Relaxed structures: Fm-3m NaCl(100) on Pnma SrH2(001)

5 cells of NaCl(100) on 3 of SrH2(001), with [011] along [010]; the film is strained by −2.4% and −3.4% in the plane and +1.3% along its normal. The learned potential PET-MAD placed the film on the substrate, for up to three pairs of terminations. DFT then relaxed up to 6 Å on each side of the interface, with the rest of the substrate held and the rest of the film rigid, and the same atoms of each slab alone.

The interface (35 Cl, 60 H, 35 Na and 30 Sr atoms), relaxed in r2SCAN+rVV10:
160
Lattice="3.8313 0 0 0 18.957 0 0 0 50.4" pbc="T T F"
H 0.965 6.107 7.081
H 0.965 12.426 7.081
H 0.965 18.745 7.081
H 2.874 2.343 7.532
Sr 2.876 4.748 7.476
H 2.874 8.662 7.532
Sr 2.876 11.067 7.476
H 2.874 14.981 7.532
Sr 2.876 17.386 7.476
H 0.958 4.014 8.715
H 0.958 10.333 8.715
H 0.958 16.652 8.715
Sr 0.959 1.609 8.87
Sr 0.959 7.928 8.87
Sr 0.959 14.247 8.87
H 2.87 6.146 9.497
H 2.87 12.465 9.497
H 2.87 18.784 9.497
H 2.872 3.001 10.499
H 2.872 9.32 10.499
H 2.872 15.639 10.499
Sr 0.958 4.798 10.971
Sr 0.958 11.117 10.971
Sr 0.958 17.436 10.971
H 0.958 0.925 11.245
H 0.958 7.244 11.245
H 0.958 13.563 11.245
H 2.874 5.398 12.27
H 2.874 11.717 12.27
H 2.874 18.036 12.27
Sr 2.874 1.513 12.572
Sr 2.874 7.832 12.572
Sr 2.874 14.151 12.572
H 0.958 3.328 13.05
H 0.958 9.647 13.05
H 0.958 15.966 13.05
H 0.958 0.169 14.097
H 0.958 6.488 14.097
H 0.958 12.807 14.097
Sr 2.874 4.673 14.575
Sr 2.874 10.992 14.575
Sr 2.874 17.311 14.575
H 2.874 2.239 14.877
H 2.874 8.558 14.877
H 2.874 14.877 14.877
H 0.958 4.08 15.913
H 0.958 10.399 15.913
H 0.958 16.718 15.913
Sr 0.958 1.646 16.215
Sr 0.958 7.965 16.215
Sr 0.958 14.284 16.215
H 2.874 6.15 16.693
H 2.874 12.469 16.693
H 2.874 18.788 16.693
H 2.874 2.991 17.74
H 2.874 9.31 17.74
H 2.874 15.629 17.74
Sr 0.958 4.806 18.218
Sr 0.958 11.125 18.218
Sr 0.958 17.444 18.218
H 0.958 0.921 18.52
H 0.958 7.24 18.52
H 0.958 13.559 18.52
H 2.874 18.047 19.506
H 2.874 5.383 19.571
H 2.874 11.71 19.603
Sr 2.874 1.528 19.813
Sr 2.874 7.837 19.849
Sr 2.874 14.153 19.845
H 0.958 3.305 20.314
H 0.958 15.97 20.332
H 0.958 9.644 20.379
H 0.959 0.154 21.242
H 0.959 6.475 21.305
H 0.959 12.841 21.378
Sr 2.874 17.362 21.785
Sr 2.874 4.638 21.912
Sr 2.874 11.059 21.99
H 2.875 2.209 22.13
H 2.875 8.62 22.146
H 2.875 14.989 22.113
H 0.959 3.89 23.197
Sr 0.96 7.872 23.343
H 0.958 16.81 23.264
Sr 0.96 1.466 23.364
H 0.959 10.303 23.358
Sr 0.96 14.348 23.405
H 2.876 0.007 23.647
H 2.876 6.392 23.82
H 2.876 12.975 23.924
Na 2.882 17.569 25.511
Na 2.881 5.993 26.143
Cl 0.966 15.531 26.167
Cl 0.965 0.51 26.266
Cl 0.966 8.029 26.283
Na 2.882 9.997 26.446
Cl 0.966 4.14 26.476
Na 2.881 13.591 26.511
Cl 0.966 11.796 26.567
Na 2.881 2.341 26.739
Cl 2.883 17.492 29.15
Na 0.967 0.372 29.235
Cl 2.883 6.125 29.161
Na 0.967 7.999 29.221
Cl 2.883 9.886 29.242
Na 0.967 15.635 29.165
Cl 2.883 2.303 29.343
Na 0.967 4.247 29.265
Na 0.967 11.809 29.292
Cl 2.883 13.733 29.253
Cl 0.968 0.43 32.058
Na 2.883 2.326 32.058
Cl 0.968 4.221 32.058
Na 2.883 6.117 32.058
Cl 0.968 8.013 32.058
Na 2.883 9.909 32.058
Cl 0.968 11.804 32.058
Na 2.883 13.7 32.058
Cl 0.968 15.596 32.058
Na 2.883 17.491 32.058
Na 0.968 0.43 34.871
Cl 2.883 2.326 34.871
Na 0.968 4.221 34.871
Cl 2.883 6.117 34.871
Na 0.968 8.013 34.871
Cl 2.883 9.909 34.871
Na 0.968 11.804 34.871
Cl 2.883 13.7 34.871
Na 0.968 15.596 34.871
Cl 2.883 17.491 34.871
Cl 0.968 0.43 37.684
Na 2.883 2.326 37.684
Cl 0.968 4.221 37.684
Na 2.883 6.117 37.684
Cl 0.968 8.013 37.684
Na 2.883 9.909 37.684
Cl 0.968 11.804 37.684
Na 2.883 13.7 37.684
Cl 0.968 15.596 37.684
Na 2.883 17.491 37.684
Na 0.977 0.435 40.513
Cl 2.889 2.327 40.482
Na 0.977 4.226 40.513
Cl 2.889 6.119 40.482
Na 0.977 8.018 40.513
Cl 2.889 9.91 40.482
Na 0.977 11.809 40.513
Cl 2.889 13.701 40.482
Na 0.977 15.6 40.513
Cl 2.889 17.493 40.482
Na 2.887 2.326 43.249
Na 2.887 6.117 43.249
Na 2.887 9.909 43.249
Na 2.887 13.7 43.249
Na 2.887 17.491 43.249
Cl 0.971 0.429 43.366
Cl 0.971 4.221 43.366
Cl 0.971 8.012 43.366
Cl 0.971 11.803 43.366
Cl 0.971 15.595 43.366

The strained slab of Fm-3m NaCl(100) alone (35 Cl and 35 Na atoms), relaxed in r2SCAN+rVV10:
70
Lattice="3.8313 0 0 0 18.957 0 0 0 30.24" pbc="T T F"
Cl 0.982 0.434 6.63
Cl 0.981 4.224 6.629
Cl 0.983 8.016 6.639
Cl 0.982 11.808 6.63
Cl 0.983 15.599 6.628
Na 2.896 2.329 6.749
Na 2.899 9.912 6.749
Na 2.898 13.704 6.749
Na 2.899 17.496 6.749
Na 2.897 6.121 6.753
Na 0.979 0.436 9.466
Cl 2.894 2.331 9.506
Na 0.978 4.226 9.467
Cl 2.892 6.12 9.508
Na 0.974 8.017 9.462
Cl 2.892 9.914 9.507
Na 0.975 11.809 9.466
Cl 2.895 13.705 9.506
Na 0.982 15.599 9.465
Cl 2.897 17.496 9.506
Cl 0.978 0.438 12.304
Na 2.894 2.334 12.304
Cl 0.978 4.229 12.304
Na 2.894 6.125 12.304
Cl 0.978 8.021 12.304
Na 2.894 9.917 12.304
Cl 0.978 11.812 12.304
Na 2.894 13.708 12.304
Cl 0.978 15.604 12.304
Na 2.894 17.499 12.304
Na 0.978 0.438 15.116
Cl 2.894 2.334 15.116
Na 0.978 4.229 15.116
Cl 2.894 6.125 15.116
Na 0.978 8.021 15.116
Cl 2.894 9.917 15.116
Na 0.978 11.812 15.116
Cl 2.894 13.708 15.116
Na 0.978 15.604 15.116
Cl 2.894 17.499 15.116
Cl 0.978 0.438 17.929
Na 2.894 2.334 17.929
Cl 0.978 4.229 17.929
Na 2.894 6.125 17.929
Cl 0.978 8.021 17.929
Na 2.894 9.917 17.929
Cl 0.978 11.812 17.929
Na 2.894 13.708 17.929
Cl 0.978 15.604 17.929
Na 2.894 17.499 17.929
Cl 2.899 2.335 20.727
Cl 2.899 6.126 20.727
Cl 2.899 9.918 20.727
Cl 2.899 13.709 20.727
Cl 2.899 17.501 20.727
Na 0.988 0.443 20.759
Na 0.988 4.234 20.759
Na 0.988 8.026 20.759
Na 0.988 11.817 20.759
Na 0.988 15.608 20.759
Na 2.897 2.334 23.494
Na 2.897 6.125 23.494
Na 2.897 9.916 23.494
Na 2.897 13.708 23.494
Na 2.897 17.499 23.494
Cl 0.982 0.437 23.612
Cl 0.982 4.229 23.612
Cl 0.982 8.02 23.612
Cl 0.982 11.811 23.612
Cl 0.982 15.603 23.612
